Relaxed structures: P4/mmm NbIr(101) on Pmmn RuB2(001)

1 cell of NbIr(101) on 1 of RuB2(001), with [010] along [100]; the film is strained by +0.3% and −3.2% in the plane and +1.5% along its normal. The learned potential PET-MAD placed the film on the substrate, for up to three pairs of terminations. DFT then relaxed up to 6 Å on each side of the interface, with the rest of the substrate held and the rest of the film rigid, and the same atoms of each slab alone.

The interface (12 B, 6 Ir, 6 Nb and 6 Ru atoms), relaxed in r2SCAN+rVV10:
30
Lattice="2.8609 0 0 0 4.6449 0 0 0 38.4" pbc="T T F"
Ru 1.43 2.322 7.026
B 2.859 0.849 7.696
B 0 3.797 7.694
B 1.43 1.388 8.851
B 1.43 3.258 8.851
Ru 0 0 9.734
Ru 1.43 2.324 10.914
B 0 0.907 11.768
B 0 3.738 11.768
B 1.43 1.415 12.881
B 1.43 3.229 12.881
Ru 0 4.644 13.739
Ru 1.43 2.32 14.924
B 2.86 0.93 15.792
B 2.86 3.709 15.792
B 1.429 1.471 17.016
B 1.429 3.164 17.016
Ru 2.86 4.641 17.669
Nb 2.86 2.312 19.186
Ir 1.429 4.62 19.912
Ir 1.429 2.346 21.732
Nb 2.859 0.036 22.104
Nb 2.859 1.705 24.286
Ir 1.429 4.027 24.286
Ir 1.429 1.025 26.614
Nb 2.859 3.348 26.614
Nb 2.858 0.311 28.849
Ir 1.428 2.608 29.118
Ir 1.431 0.296 31.124
Nb 2.859 2.623 31.354

The strained slab of P4/mmm NbIr(101) alone (6 Ir and 6 Nb atoms), relaxed in r2SCAN+rVV10:
12
Lattice="2.8609 0 0 0 4.6449 0 0 0 25.6" pbc="T T F"
Nb 2.854 2.328 6.863
Ir 1.424 0.005 7.156
Ir 1.424 2.396 9.159
Nb 2.854 0.057 9.399
Nb 2.854 1.686 11.637
Ir 1.424 4.009 11.637
Ir 1.424 1.006 13.965
Nb 2.854 3.329 13.965
Nb 2.853 0.292 16.2
Ir 1.423 2.589 16.469
Ir 1.427 0.278 18.475
Nb 2.854 2.604 18.704
